Relaxed structures from a DFT study of these cases:
- a 2-atom Bi cluster on Ru(0001)
- a single Bi adatom on Ru(0001)
- a 3-atom Bi cluster on Ru(0001)
- a 4-atom Bi cluster on Ru(0001)
- a 5-atom Bi cluster on Ru(0001)
- a 6-atom Bi cluster on Ru(0001)

They can include metastable forms and reference structures, such as a clean host or a free molecule. Learned potentials proposed many of the starting structures, and made any amorphous part.

A slab (Bi4Ru64), relaxed in r2SCAN+rVV10 with the first 32 atoms held:
68
Lattice="10.7864 0 0 5.3932 9.3413 0 0 0 24.9" pbc="T T F"
Ru 0 0 2
Ru 2.697 0 2
Ru 5.393 0 2
Ru 8.09 0 2
Ru 1.348 2.335 2
Ru 4.045 2.335 2
Ru 6.742 2.335 2
Ru 9.438 2.335 2
Ru 2.697 4.671 2
Ru 5.393 4.671 2
Ru 8.09 4.671 2
Ru 10.786 4.671 2
Ru 4.045 7.006 2
Ru 6.742 7.006 2
Ru 9.438 7.006 2
Ru 12.135 7.006 2
Ru 2.697 1.557 4.127
Ru 5.393 1.557 4.127
Ru 8.09 1.557 4.127
Ru 10.786 1.557 4.127
Ru 4.045 3.892 4.127
Ru 6.742 3.892 4.127
Ru 9.438 3.892 4.127
Ru 12.135 3.892 4.127
Ru 5.393 6.228 4.127
Ru 8.09 6.228 4.127
Ru 10.786 6.228 4.127
Ru 13.483 6.228 4.127
Ru 6.742 8.563 4.127
Ru 9.438 8.563 4.127
Ru 12.135 8.563 4.127
Ru 14.831 8.563 4.127
Ru 4.037 2.338 6.215
Ru 6.747 2.331 6.242
Ru 9.437 2.335 6.224
Ru 2.707 4.678 6.239
Ru 8.08 4.673 6.243
Ru 6.742 7.008 6.243
Ru 9.439 7.006 6.24
Ru 12.131 6.999 6.243
Ru 5.394 9.333 6.228
Ru 8.086 9.337 6.247
Ru 10.787 9.339 6.243
Ru 13.485 9.339 6.241
Ru 1.35 2.333 6.253
Ru 5.399 4.664 6.252
Ru 10.787 4.676 6.26
Ru 4.044 7.005 6.251
Ru 2.708 1.536 8.301
Ru 5.331 1.543 8.302
Ru 8.118 1.518 8.334
Ru 10.779 1.538 8.302
Ru 4.069 3.869 8.321
Ru 12.127 3.88 8.346
Ru 5.392 6.238 8.306
Ru 8.089 6.286 8.309
Ru 10.781 6.264 8.307
Ru 13.478 6.293 8.324
Ru 6.742 8.566 8.298
Ru 9.438 8.561 8.299
Ru 12.134 8.553 8.302
Ru 14.839 8.556 8.299
Ru 6.721 3.871 8.389
Ru 9.453 3.888 8.354
Bi 6.673 1.92 10.591
Bi 10.798 2.936 10.621
Bi 2.874 4.793 10.573
Bi 8.047 4.924 10.624

A slab (Bi4Ru64, net moment 0.8 μB), relaxed in r2SCAN+rVV10 with the first 32 atoms held:
68
Lattice="10.7864 0 0 5.3932 9.3413 0 0 0 24.9" pbc="T T F"
Ru 0 0 2
Ru 2.697 0 2
Ru 5.393 0 2
Ru 8.09 0 2
Ru 1.348 2.335 2
Ru 4.045 2.335 2
Ru 6.742 2.335 2
Ru 9.438 2.335 2
Ru 2.697 4.671 2
Ru 5.393 4.671 2
Ru 8.09 4.671 2
Ru 10.786 4.671 2
Ru 4.045 7.006 2
Ru 6.742 7.006 2
Ru 9.438 7.006 2
Ru 12.135 7.006 2
Ru 2.697 1.557 4.127
Ru 5.393 1.557 4.127
Ru 8.09 1.557 4.127
Ru 10.786 1.557 4.127
Ru 4.045 3.892 4.127
Ru 6.742 3.892 4.127
Ru 9.438 3.892 4.127
Ru 12.135 3.892 4.127
Ru 5.393 6.228 4.127
Ru 8.09 6.228 4.127
Ru 10.786 6.228 4.127
Ru 13.483 6.228 4.127
Ru 6.742 8.563 4.127
Ru 9.438 8.563 4.127
Ru 12.135 8.563 4.127
Ru 14.831 8.563 4.127
Ru 6.728 2.338 6.23
Ru 9.451 2.339 6.23
Ru 5.389 4.658 6.229
Ru 8.09 4.671 6.228
Ru 10.791 4.658 6.23
Ru 6.75 7.016 6.23
Ru 9.429 7.016 6.23
Ru -0.001 0 6.254
Ru 2.697 -0.001 6.262
Ru 1.348 2.336 6.262
Ru 4.045 2.336 6.262
Ru 2.697 4.672 6.254
Ru 12.148 7.013 6.256
Ru 14.819 7.014 6.256
Ru 10.788 9.34 6.255
Ru 13.482 9.326 6.256
Ru 2.696 1.557 8.302
Ru 5.381 1.574 8.306
Ru 8.092 1.636 8.264
Ru 10.798 1.576 8.305
Ru 4.056 3.873 8.304
Ru 6.748 3.897 8.288
Ru 9.431 3.896 8.288
Ru 12.126 3.873 8.306
Ru 5.461 6.186 8.264
Ru 8.089 6.22 8.288
Ru 10.716 6.191 8.264
Ru 6.763 8.564 8.306
Ru 9.416 8.564 8.305
Ru 13.489 6.195 8.427
Ru 12.104 8.575 8.427
Ru 14.857 8.583 8.427
Bi 8.059 0.43 10.623
Bi 4.434 6.822 10.625
Bi 11.781 6.758 10.623
Bi 13.469 7.791 12.997

A slab (Bi4Ru64), relaxed in RPBE with the first 32 atoms held:
68
Lattice="10.9376 0 0 5.4688 9.4723 0 0 0 25.2491" pbc="T T F"
Ru 0 0 2.028
Ru 2.735 0 2.028
Ru 5.469 0 2.028
Ru 8.203 0 2.028
Ru 1.367 2.368 2.028
Ru 4.102 2.368 2.028
Ru 6.837 2.368 2.028
Ru 9.57 2.368 2.028
Ru 2.735 4.737 2.028
Ru 5.469 4.737 2.028
Ru 8.203 4.737 2.028
Ru 10.937 4.737 2.028
Ru 4.102 7.104 2.028
Ru 6.836 7.104 2.028
Ru 9.57 7.104 2.028
Ru 12.305 7.104 2.028
Ru 2.735 1.579 4.185
Ru 5.469 1.579 4.185
Ru 8.203 1.579 4.185
Ru 10.937 1.579 4.185
Ru 4.102 3.947 4.185
Ru 6.836 3.947 4.185
Ru 9.57 3.947 4.185
Ru 12.305 3.947 4.185
Ru 5.469 6.315 4.185
Ru 8.203 6.315 4.185
Ru 10.937 6.315 4.185
Ru 13.672 6.315 4.185
Ru 6.837 8.683 4.185
Ru 9.57 8.683 4.185
Ru 12.305 8.683 4.185
Ru 15.039 8.683 4.185
Ru 5.473 0.005 6.323
Ru 10.934 0.005 6.323
Ru 6.83 2.367 6.334
Ru 9.573 2.37 6.335
Ru 12.297 2.366 6.341
Ru 5.465 4.749 6.319
Ru 8.202 4.733 6.341
Ru 10.938 4.744 6.298
Ru 13.673 4.741 6.337
Ru 6.837 7.101 6.322
Ru 9.573 7.101 6.335
Ru 12.298 7.105 6.341
Ru 15.035 7.101 6.327
Ru 8.202 9.46 6.322
Ru 13.669 9.463 6.317
Ru 4.106 2.367 6.351
Ru 5.484 1.548 8.429
Ru 8.194 1.556 8.419
Ru 10.92 1.566 8.431
Ru 9.581 3.961 8.429
Ru 12.288 3.956 8.418
Ru 8.211 6.329 8.424
Ru 10.937 6.316 8.411
Ru 13.66 6.342 8.418
Ru 5.465 6.365 8.435
Ru 6.779 8.664 8.436
Ru 9.634 8.654 8.431
Ru 12.3 8.68 8.407
Ru 15.05 8.676 8.402
Ru 2.729 1.593 8.46
Ru 4.081 3.936 8.472
Ru 6.856 3.928 8.462
Bi 8.352 3.048 10.742
Bi 8.221 9.239 10.718
Bi 2.544 3.214 10.78
Bi 5.498 4.947 10.772

A slab (Bi4Ru64), relaxed in PBEsol with the first 32 atoms held:
68
Lattice="10.7644 0 0 5.3822 9.3222 0 0 0 24.8492" pbc="T T F"
Ru 0 0 1.996
Ru 2.692 0 1.996
Ru 5.382 0 1.996
Ru 8.073 0 1.996
Ru 1.345 2.33 1.996
Ru 4.037 2.33 1.996
Ru 6.728 2.33 1.996
Ru 9.419 2.33 1.996
Ru 2.692 4.662 1.996
Ru 5.382 4.662 1.996
Ru 8.073 4.662 1.996
Ru 10.764 4.662 1.996
Ru 4.037 6.992 1.996
Ru 6.728 6.992 1.996
Ru 9.419 6.992 1.996
Ru 12.11 6.992 1.996
Ru 2.692 1.554 4.119
Ru 5.382 1.554 4.119
Ru 8.073 1.554 4.119
Ru 10.764 1.554 4.119
Ru 4.037 3.884 4.119
Ru 6.728 3.884 4.119
Ru 9.419 3.884 4.119
Ru 12.11 3.884 4.119
Ru 5.382 6.215 4.119
Ru 8.073 6.215 4.119
Ru 10.764 6.215 4.119
Ru 13.456 6.215 4.119
Ru 6.728 8.546 4.119
Ru 9.419 8.546 4.119
Ru 12.11 8.546 4.119
Ru 14.801 8.546 4.119
Ru 5.387 0.008 6.225
Ru 10.76 0.008 6.226
Ru 4.042 2.328 6.248
Ru 6.72 2.328 6.234
Ru 9.424 2.332 6.237
Ru 12.1 2.328 6.242
Ru 5.378 4.674 6.217
Ru 8.073 4.661 6.241
Ru 10.765 4.669 6.2
Ru 13.456 4.667 6.236
Ru 6.73 6.988 6.227
Ru 9.419 6.987 6.237
Ru 12.105 6.99 6.242
Ru 14.796 6.988 6.23
Ru 8.072 9.311 6.222
Ru 13.454 9.313 6.219
Ru 5.397 1.525 8.31
Ru 8.064 1.526 8.293
Ru 10.748 1.542 8.314
Ru 2.687 1.565 8.321
Ru 4.021 3.873 8.333
Ru 6.744 3.868 8.321
Ru 9.434 3.904 8.301
Ru 12.091 3.897 8.293
Ru 8.081 6.229 8.308
Ru 10.767 6.216 8.287
Ru 13.444 6.241 8.297
Ru 5.378 6.262 8.308
Ru 6.669 8.529 8.307
Ru 9.485 8.516 8.303
Ru 12.108 8.542 8.282
Ru 14.808 8.54 8.278
Bi 8.088 9.106 10.54
Bi 8.208 3.015 10.565
Bi 2.524 3.15 10.6
Bi 5.416 4.846 10.594

A slab (Bi4Ru64), relaxed in RPBE with the first 32 atoms held:
68
Lattice="10.9376 0 0 5.4688 9.4723 0 0 0 25.2491" pbc="T T F"
Ru 0 0 2.028
Ru 2.735 0 2.028
Ru 5.469 0 2.028
Ru 8.203 0 2.028
Ru 1.367 2.368 2.028
Ru 4.102 2.368 2.028
Ru 6.837 2.368 2.028
Ru 9.57 2.368 2.028
Ru 2.735 4.737 2.028
Ru 5.469 4.737 2.028
Ru 8.203 4.737 2.028
Ru 10.937 4.737 2.028
Ru 4.102 7.104 2.028
Ru 6.836 7.104 2.028
Ru 9.57 7.104 2.028
Ru 12.305 7.104 2.028
Ru 2.735 1.579 4.185
Ru 5.469 1.579 4.185
Ru 8.203 1.579 4.185
Ru 10.937 1.579 4.185
Ru 4.102 3.947 4.185
Ru 6.836 3.947 4.185
Ru 9.57 3.947 4.185
Ru 12.305 3.947 4.185
Ru 5.469 6.315 4.185
Ru 8.203 6.315 4.185
Ru 10.937 6.315 4.185
Ru 13.672 6.315 4.185
Ru 6.837 8.683 4.185
Ru 9.57 8.683 4.185
Ru 12.305 8.683 4.185
Ru 15.039 8.683 4.185
Ru -0.001 0 6.342
Ru 4.103 2.369 6.347
Ru 6.823 2.37 6.318
Ru 9.583 2.371 6.317
Ru 12.304 2.369 6.347
Ru 2.735 4.738 6.342
Ru 5.465 4.724 6.317
Ru 8.203 4.736 6.315
Ru 10.942 4.724 6.318
Ru 6.844 7.114 6.318
Ru 9.562 7.114 6.317
Ru 12.319 7.112 6.343
Ru 15.026 7.113 6.343
Ru 8.203 9.471 6.347
Ru 10.939 9.471 6.342
Ru 13.671 9.456 6.343
Ru 2.734 1.579 8.412
Ru 5.458 1.597 8.417
Ru 10.949 1.599 8.416
Ru 8.205 1.656 8.379
Ru 4.113 3.928 8.416
Ru 12.295 3.928 8.417
Ru 6.843 3.951 8.401
Ru 9.563 3.951 8.401
Ru 5.535 6.274 8.378
Ru 8.203 6.306 8.401
Ru 10.87 6.279 8.379
Ru 6.857 8.684 8.417
Ru 9.548 8.683 8.416
Ru 13.677 6.284 8.542
Ru 12.276 8.695 8.542
Ru 15.064 8.702 8.542
Bi 8.172 0.427 10.794
Bi 4.487 6.92 10.794
Bi 11.952 6.86 10.793
Bi 13.665 7.896 13.211

A slab (Bi4Ru64), relaxed in PBEsol with the first 32 atoms held:
68
Lattice="10.7644 0 0 5.3822 9.3222 0 0 0 24.8492" pbc="T T F"
Ru 0 0 1.996
Ru 2.692 0 1.996
Ru 5.382 0 1.996
Ru 8.073 0 1.996
Ru 1.345 2.33 1.996
Ru 4.037 2.33 1.996
Ru 6.728 2.33 1.996
Ru 9.419 2.33 1.996
Ru 2.692 4.662 1.996
Ru 5.382 4.662 1.996
Ru 8.073 4.662 1.996
Ru 10.764 4.662 1.996
Ru 4.037 6.992 1.996
Ru 6.728 6.992 1.996
Ru 9.419 6.992 1.996
Ru 12.11 6.992 1.996
Ru 2.692 1.554 4.119
Ru 5.382 1.554 4.119
Ru 8.073 1.554 4.119
Ru 10.764 1.554 4.119
Ru 4.037 3.884 4.119
Ru 6.728 3.884 4.119
Ru 9.419 3.884 4.119
Ru 12.11 3.884 4.119
Ru 5.382 6.215 4.119
Ru 8.073 6.215 4.119
Ru 10.764 6.215 4.119
Ru 13.456 6.215 4.119
Ru 6.728 8.546 4.119
Ru 9.419 8.546 4.119
Ru 12.11 8.546 4.119
Ru 14.801 8.546 4.119
Ru 0 0 6.241
Ru 5.383 -0.001 6.241
Ru 4.038 2.332 6.248
Ru 6.715 2.333 6.219
Ru 9.431 2.334 6.219
Ru 12.108 2.332 6.248
Ru 5.378 4.649 6.218
Ru 10.768 4.649 6.219
Ru 2.692 4.662 6.241
Ru 8.073 4.661 6.217
Ru 6.736 7.001 6.219
Ru 9.41 7.001 6.219
Ru 12.123 6.999 6.242
Ru 14.789 7 6.242
Ru 8.073 9.32 6.248
Ru 13.455 9.308 6.242
Ru 2.691 1.554 8.287
Ru 5.371 1.571 8.292
Ru 8.075 1.632 8.252
Ru 10.776 1.573 8.291
Ru 4.047 3.865 8.291
Ru 6.735 3.889 8.275
Ru 9.412 3.889 8.275
Ru 12.101 3.866 8.292
Ru 5.449 6.174 8.252
Ru 8.073 6.207 8.275
Ru 10.696 6.178 8.252
Ru 6.748 8.547 8.292
Ru 9.397 8.546 8.291
Ru 13.461 6.184 8.402
Ru 12.081 8.557 8.402
Ru 14.826 8.565 8.402
Bi 8.043 0.418 10.605
Bi 4.414 6.813 10.606
Bi 11.766 6.752 10.605
Bi 13.445 7.774 12.968

A slab (Bi5Ru64), relaxed in r2SCAN+rVV10 with the first 32 atoms held:
69
Lattice="10.7864 0 0 5.3932 9.3413 0 0 0 24.9" pbc="T T F"
Ru 0 0 2
Ru 2.697 0 2
Ru 5.393 0 2
Ru 8.09 0 2
Ru 1.348 2.335 2
Ru 4.045 2.335 2
Ru 6.742 2.335 2
Ru 9.438 2.335 2
Ru 2.697 4.671 2
Ru 5.393 4.671 2
Ru 8.09 4.671 2
Ru 10.786 4.671 2
Ru 4.045 7.006 2
Ru 6.742 7.006 2
Ru 9.438 7.006 2
Ru 12.135 7.006 2
Ru 2.697 1.557 4.127
Ru 5.393 1.557 4.127
Ru 8.09 1.557 4.127
Ru 10.786 1.557 4.127
Ru 4.045 3.892 4.127
Ru 6.742 3.892 4.127
Ru 9.438 3.892 4.127
Ru 12.135 3.892 4.127
Ru 5.393 6.228 4.127
Ru 8.09 6.228 4.127
Ru 10.786 6.228 4.127
Ru 13.483 6.228 4.127
Ru 6.742 8.563 4.127
Ru 9.438 8.563 4.127
Ru 12.135 8.563 4.127
Ru 14.831 8.563 4.127
Ru 2.692 0.007 6.239
Ru 5.395 0.004 6.233
Ru 10.784 0.007 6.227
Ru 4.057 2.335 6.239
Ru 6.741 2.328 6.24
Ru 5.39 4.674 6.221
Ru 10.793 4.669 6.21
Ru 13.472 4.67 6.234
Ru 6.748 6.997 6.239
Ru 14.827 7.004 6.236
Ru 13.494 9.334 6.228
Ru 1.356 2.338 6.264
Ru 9.437 2.336 6.258
Ru 8.098 4.67 6.255
Ru 9.436 7.001 6.255
Ru 12.139 7.008 6.253
Ru 5.397 1.56 8.334
Ru 10.8 1.559 8.314
Ru 6.736 3.901 8.319
Ru 9.466 3.903 8.312
Ru 12.128 3.9 8.295
Ru 4.038 3.954 8.295
Ru 5.396 6.237 8.29
Ru 8.068 6.221 8.317
Ru 10.791 6.202 8.305
Ru 13.498 6.214 8.302
Ru 6.7 8.537 8.297
Ru 14.874 8.533 8.312
Ru 2.696 1.58 8.373
Ru 8.08 1.574 8.356
Ru 9.445 8.554 8.36
Ru 12.112 8.57 8.356
Bi 4.322 2.614 10.601
Bi 8.161 3.28 10.598
Bi 10.765 7.577 10.623
Bi 13.703 9.239 10.614
Bi 7.787 9.277 10.624

A slab (Bi5Ru64), relaxed in r2SCAN+rVV10 with the first 32 atoms held:
69
Lattice="10.7864 0 0 5.3932 9.3413 0 0 0 24.9" pbc="T T F"
Ru 0 0 2
Ru 2.697 0 2
Ru 5.393 0 2
Ru 8.09 0 2
Ru 1.348 2.335 2
Ru 4.045 2.335 2
Ru 6.742 2.335 2
Ru 9.438 2.335 2
Ru 2.697 4.671 2
Ru 5.393 4.671 2
Ru 8.09 4.671 2
Ru 10.786 4.671 2
Ru 4.045 7.006 2
Ru 6.742 7.006 2
Ru 9.438 7.006 2
Ru 12.135 7.006 2
Ru 2.697 1.557 4.127
Ru 5.393 1.557 4.127
Ru 8.09 1.557 4.127
Ru 10.786 1.557 4.127
Ru 4.045 3.892 4.127
Ru 6.742 3.892 4.127
Ru 9.438 3.892 4.127
Ru 12.135 3.892 4.127
Ru 5.393 6.228 4.127
Ru 8.09 6.228 4.127
Ru 10.786 6.228 4.127
Ru 13.483 6.228 4.127
Ru 6.742 8.563 4.127
Ru 9.438 8.563 4.127
Ru 12.135 8.563 4.127
Ru 14.831 8.563 4.127
Ru 2.699 0.003 6.219
Ru 5.39 0 6.241
Ru 8.089 0.008 6.226
Ru 1.35 2.335 6.241
Ru 4.042 2.331 6.237
Ru 6.75 2.34 6.213
Ru 2.706 4.672 6.244
Ru 8.084 4.678 6.243
Ru 4.045 7.007 6.228
Ru 6.743 7.008 6.238
Ru 9.444 6.999 6.241
Ru 12.13 7.006 6.236
Ru 5.395 9.331 6.235
Ru 9.439 2.334 6.269
Ru 5.39 4.662 6.25
Ru 10.788 4.678 6.266
Ru 2.689 1.525 8.324
Ru 5.457 1.542 8.3
Ru 8.066 1.543 8.298
Ru 6.72 3.873 8.315
Ru 5.395 6.232 8.311
Ru 8.099 6.29 8.322
Ru 10.792 6.264 8.306
Ru 13.481 6.277 8.301
Ru 6.788 8.546 8.322
Ru 14.775 8.544 8.308
Ru 9.433 8.555 8.294
Ru 12.141 8.562 8.288
Ru 10.801 1.559 8.359
Ru 4.073 3.873 8.38
Ru 9.445 3.887 8.358
Ru 12.128 3.897 8.366
Bi 4.106 1.924 10.591
Bi 7.856 4.824 10.577
Bi 13.642 4.969 10.626
Bi 5.353 8.992 10.568
Bi 10.784 3.087 10.665

A slab (Bi5Ru64), relaxed in RPBE with the first 32 atoms held:
69
Lattice="10.9376 0 0 5.4688 9.4723 0 0 0 25.2491" pbc="T T F"
Ru 0 0 2.028
Ru 2.735 0 2.028
Ru 5.469 0 2.028
Ru 8.203 0 2.028
Ru 1.367 2.368 2.028
Ru 4.102 2.368 2.028
Ru 6.837 2.368 2.028
Ru 9.57 2.368 2.028
Ru 2.735 4.737 2.028
Ru 5.469 4.737 2.028
Ru 8.203 4.737 2.028
Ru 10.937 4.737 2.028
Ru 4.102 7.104 2.028
Ru 6.836 7.104 2.028
Ru 9.57 7.104 2.028
Ru 12.305 7.104 2.028
Ru 2.735 1.579 4.185
Ru 5.469 1.579 4.185
Ru 8.203 1.579 4.185
Ru 10.937 1.579 4.185
Ru 4.102 3.947 4.185
Ru 6.836 3.947 4.185
Ru 9.57 3.947 4.185
Ru 12.305 3.947 4.185
Ru 5.469 6.315 4.185
Ru 8.203 6.315 4.185
Ru 10.937 6.315 4.185
Ru 13.672 6.315 4.185
Ru 6.837 8.683 4.185
Ru 9.57 8.683 4.185
Ru 12.305 8.683 4.185
Ru 15.039 8.683 4.185
Ru 2.728 0.005 6.325
Ru 5.468 0.003 6.321
Ru 10.932 0.005 6.313
Ru 4.112 2.366 6.324
Ru 6.832 2.359 6.327
Ru 9.567 2.366 6.345
Ru 5.463 4.738 6.307
Ru 8.208 4.735 6.341
Ru 10.94 4.732 6.296
Ru 13.658 4.734 6.32
Ru 6.84 7.095 6.325
Ru 9.565 7.098 6.341
Ru 12.307 7.105 6.34
Ru 15.032 7.1 6.321
Ru 13.68 9.463 6.313
Ru 1.372 2.369 6.351
Ru 10.95 1.58 8.427
Ru 4.092 4.007 8.406
Ru 6.829 3.954 8.433
Ru 9.593 3.955 8.427
Ru 12.294 3.954 8.407
Ru 5.469 6.324 8.4
Ru 8.177 6.307 8.428
Ru 10.939 6.288 8.417
Ru 13.686 6.297 8.414
Ru 6.792 8.657 8.413
Ru 15.08 8.651 8.423
Ru 2.732 1.601 8.485
Ru 5.468 1.582 8.452
Ru 8.191 1.593 8.47
Ru 9.577 8.671 8.475
Ru 12.28 8.688 8.47
Bi 8.269 3.315 10.75
Bi 4.372 2.659 10.751
Bi 10.917 7.679 10.774
Bi 7.899 9.407 10.777
Bi 13.897 9.361 10.765

A slab (Bi5Ru64), relaxed in PBEsol with the first 32 atoms held:
69
Lattice="10.7644 0 0 5.3822 9.3222 0 0 0 24.8492" pbc="T T F"
Ru 0 0 1.996
Ru 2.692 0 1.996
Ru 5.382 0 1.996
Ru 8.073 0 1.996
Ru 1.345 2.33 1.996
Ru 4.037 2.33 1.996
Ru 6.728 2.33 1.996
Ru 9.419 2.33 1.996
Ru 2.692 4.662 1.996
Ru 5.382 4.662 1.996
Ru 8.073 4.662 1.996
Ru 10.764 4.662 1.996
Ru 4.037 6.992 1.996
Ru 6.728 6.992 1.996
Ru 9.419 6.992 1.996
Ru 12.11 6.992 1.996
Ru 2.692 1.554 4.119
Ru 5.382 1.554 4.119
Ru 8.073 1.554 4.119
Ru 10.764 1.554 4.119
Ru 4.037 3.884 4.119
Ru 6.728 3.884 4.119
Ru 9.419 3.884 4.119
Ru 12.11 3.884 4.119
Ru 5.382 6.215 4.119
Ru 8.073 6.215 4.119
Ru 10.764 6.215 4.119
Ru 13.456 6.215 4.119
Ru 6.728 8.546 4.119
Ru 9.419 8.546 4.119
Ru 12.11 8.546 4.119
Ru 14.801 8.546 4.119
Ru 2.684 0.005 6.225
Ru 5.381 0.002 6.219
Ru 10.76 0.006 6.217
Ru 4.046 2.329 6.224
Ru 6.724 2.323 6.224
Ru 9.418 2.328 6.245
Ru 5.376 4.664 6.21
Ru 8.078 4.662 6.242
Ru 10.768 4.657 6.202
Ru 13.442 4.661 6.223
Ru 6.733 6.981 6.228
Ru 9.412 6.984 6.242
Ru 12.113 6.99 6.239
Ru 14.794 6.987 6.224
Ru 13.464 9.313 6.213
Ru 1.349 2.332 6.252
Ru 5.387 1.551 8.315
Ru 8.061 1.567 8.329
Ru 10.777 1.555 8.307
Ru 4.027 3.942 8.282
Ru 6.717 3.893 8.303
Ru 9.443 3.892 8.301
Ru 12.101 3.891 8.284
Ru 5.383 6.224 8.277
Ru 8.05 6.207 8.307
Ru 10.767 6.187 8.292
Ru 13.468 6.2 8.292
Ru 6.686 8.518 8.286
Ru 9.424 8.537 8.336
Ru 14.84 8.515 8.296
Ru 12.088 8.55 8.331
Ru 2.691 1.579 8.353
Bi 4.335 2.596 10.581
Bi 8.119 3.246 10.576
Bi 10.742 7.584 10.6
Bi 13.66 9.226 10.591
Bi 7.788 9.264 10.602

A slab (Bi6Ru64), relaxed in r2SCAN+rVV10 with the first 32 atoms held:
70
Lattice="10.7864 0 0 5.3932 9.3413 0 0 0 24.9" pbc="T T F"
Ru 0 0 2
Ru 2.697 0 2
Ru 5.393 0 2
Ru 8.09 0 2
Ru 1.348 2.335 2
Ru 4.045 2.335 2
Ru 6.742 2.335 2
Ru 9.438 2.335 2
Ru 2.697 4.671 2
Ru 5.393 4.671 2
Ru 8.09 4.671 2
Ru 10.786 4.671 2
Ru 4.045 7.006 2
Ru 6.742 7.006 2
Ru 9.438 7.006 2
Ru 12.135 7.006 2
Ru 2.697 1.557 4.127
Ru 5.393 1.557 4.127
Ru 8.09 1.557 4.127
Ru 10.786 1.557 4.127
Ru 4.045 3.892 4.127
Ru 6.742 3.892 4.127
Ru 9.438 3.892 4.127
Ru 12.135 3.892 4.127
Ru 5.393 6.228 4.127
Ru 8.09 6.228 4.127
Ru 10.786 6.228 4.127
Ru 13.483 6.228 4.127
Ru 6.742 8.563 4.127
Ru 9.438 8.563 4.127
Ru 12.135 8.563 4.127
Ru 14.831 8.563 4.127
Ru 2.698 0.017 6.203
Ru 6.751 2.332 6.239
Ru 9.433 2.333 6.239
Ru 8.092 4.678 6.225
Ru 13.485 4.683 6.209
Ru 6.739 6.99 6.209
Ru 9.445 6.99 6.209
Ru 5.39 9.334 6.233
Ru 10.793 9.334 6.233
Ru 8.092 0.008 6.262
Ru 1.353 2.34 6.255
Ru 4.045 2.34 6.255
Ru 5.397 4.669 6.256
Ru 10.787 4.669 6.256
Ru 12.142 7.011 6.26
Ru 14.828 7.011 6.26
Ru 2.698 1.541 8.314
Ru 8.092 1.56 8.34
Ru 4.021 3.917 8.301
Ru 12.163 3.916 8.3
Ru 5.393 6.233 8.306
Ru 10.79 6.233 8.307
Ru 13.485 6.221 8.3
Ru 8.092 6.26 8.293
Ru 6.79 8.534 8.254
Ru 9.392 8.534 8.255
Ru 5.385 1.568 8.358
Ru 10.799 1.568 8.357
Ru 6.737 3.874 8.358
Ru 9.447 3.874 8.357
Ru 12.127 8.542 8.389
Ru 14.842 8.542 8.389
Bi 5.184 3.23 10.623
Bi 11 3.228 10.623
Bi 8.093 4.949 10.615
Bi 5.862 9.142 10.626
Bi 10.318 9.145 10.626
Bi 8.09 0.205 10.673

A slab (Bi6Ru64), relaxed in r2SCAN+rVV10 with the first 32 atoms held:
70
Lattice="10.7864 0 0 5.3932 9.3413 0 0 0 24.9" pbc="T T F"
Ru 0 0 2
Ru 2.697 0 2
Ru 5.393 0 2
Ru 8.09 0 2
Ru 1.348 2.335 2
Ru 4.045 2.335 2
Ru 6.742 2.335 2
Ru 9.438 2.335 2
Ru 2.697 4.671 2
Ru 5.393 4.671 2
Ru 8.09 4.671 2
Ru 10.786 4.671 2
Ru 4.045 7.006 2
Ru 6.742 7.006 2
Ru 9.438 7.006 2
Ru 12.135 7.006 2
Ru 2.697 1.557 4.127
Ru 5.393 1.557 4.127
Ru 8.09 1.557 4.127
Ru 10.786 1.557 4.127
Ru 4.045 3.892 4.127
Ru 6.742 3.892 4.127
Ru 9.438 3.892 4.127
Ru 12.135 3.892 4.127
Ru 5.393 6.228 4.127
Ru 8.09 6.228 4.127
Ru 10.786 6.228 4.127
Ru 13.483 6.228 4.127
Ru 6.742 8.563 4.127
Ru 9.438 8.563 4.127
Ru 12.135 8.563 4.127
Ru 14.831 8.563 4.127
Ru 10.787 0.011 6.221
Ru 1.347 2.331 6.247
Ru 9.44 2.331 6.248
Ru 8.092 4.675 6.235
Ru 10.786 4.681 6.166
Ru 13.481 4.675 6.235
Ru 4.042 6.991 6.243
Ru 6.745 6.99 6.244
Ru 8.084 9.339 6.229
Ru 10.787 9.34 6.222
Ru 13.489 9.339 6.229
Ru 4.053 2.327 6.258
Ru 6.734 2.327 6.257
Ru 5.393 4.664 6.253
Ru 9.427 7.004 6.254
Ru 12.146 7.004 6.254
Ru 5.394 1.548 8.328
Ru 10.787 1.555 8.324
Ru 9.469 3.922 8.259
Ru 12.104 3.922 8.259
Ru 5.393 6.241 8.307
Ru 8.072 6.226 8.319
Ru 10.787 6.207 8.289
Ru 13.501 6.226 8.319
Ru 6.695 8.532 8.299
Ru 14.878 8.532 8.299
Ru 2.689 1.564 8.373
Ru 8.097 1.564 8.373
Ru 4.032 3.905 8.363
Ru 6.754 3.904 8.363
Ru 9.454 8.563 8.358
Ru 12.119 8.563 8.358
Bi 2.209 3.243 10.634
Bi 8.575 3.242 10.634
Bi 10.787 7.547 10.617
Bi 7.834 9.176 10.618
Bi 13.74 9.177 10.618
Bi 5.392 2.893 10.658
